Relaxed structures: P4/nmm LaOCl(001) on P4/nmm CaHI(001)

1 cell of LaOCl(001) on 1 of CaHI(001), with [010] along [100]; the film is strained by −2.1% and −2.1% in the plane and +2.6% along its normal. The learned potential PET-MAD placed the film on the substrate, for up to three pairs of terminations. DFT then relaxed up to 6 Å on each side of the interface, with the rest of the substrate held and the rest of the film rigid, and the same atoms of each slab alone.

The interface (6 Ca, 6 Cl, 6 H, 6 I, 6 La and 6 O atoms), relaxed in r2SCAN+rVV10:
36
Lattice="4.0116 0 0 0 4.0116 0 0 0 60.48" pbc="T T F"
I 2.009 4.011 7.713
Ca 0.002 2.004 9.305
H 0.002 0 10.518
H 2.004 2.005 10.518
Ca 2.006 0 11.73
I 0 2.006 13.302
I 2.006 0 16.487
Ca 0 2.006 18.059
H 0 0 19.273
H 2.006 2.006 19.273
Ca 2.006 0 20.488
I 0 2.006 22.06
I 2.006 0 25.245
Ca 4.011 2.005 26.81
H 2.005 2.005 28.016
H 4.011 4.01 28.016
Ca 2.006 4.009 29.23
I 0.001 2.002 30.75
Cl 2.008 4.005 33.275
La 0.001 1.998 34.667
O 2.009 1.998 35.916
O 0.003 4.003 35.916
La 2.008 4.003 37.17
Cl 0.003 1.997 38.525
Cl 2.009 4.004 40.371
La 0.002 1.998 41.729
O 2.008 1.998 42.981
O 0.003 4.003 42.984
La 2.008 4.003 44.236
Cl 0.003 1.997 45.595
Cl 2.009 4.004 47.441
La 0.005 1.999 48.815
O 2.014 1.999 50.063
O 0.008 4.005 50.065
La 2.011 4.004 51.317
Cl 0.005 1.999 52.761

The strained slab of P4/nmm LaOCl(001) alone (6 Cl, 6 La and 6 O atoms), relaxed in r2SCAN+rVV10:
18
Lattice="4.0116 0 0 0 4.0116 0 0 0 33.6" pbc="T T F"
Cl 2.008 4.001 7.044
La 0.001 1.996 8.474
O 2.008 1.995 9.726
O 0.002 4.001 9.726
La 2.007 4.002 10.979
Cl 0.001 1.995 12.342
Cl 2.007 4.002 14.188
La 0.001 1.996 15.546
O 2.007 1.996 16.798
O 0.001 4.001 16.801
La 2.007 4.001 18.053
Cl 0.001 1.995 19.412
Cl 2.007 4.002 21.258
La 0.004 1.997 22.632
O 2.012 1.996 23.88
O 0.007 4.002 23.882
La 2.009 4.002 25.134
Cl 0.003 1.997 26.577
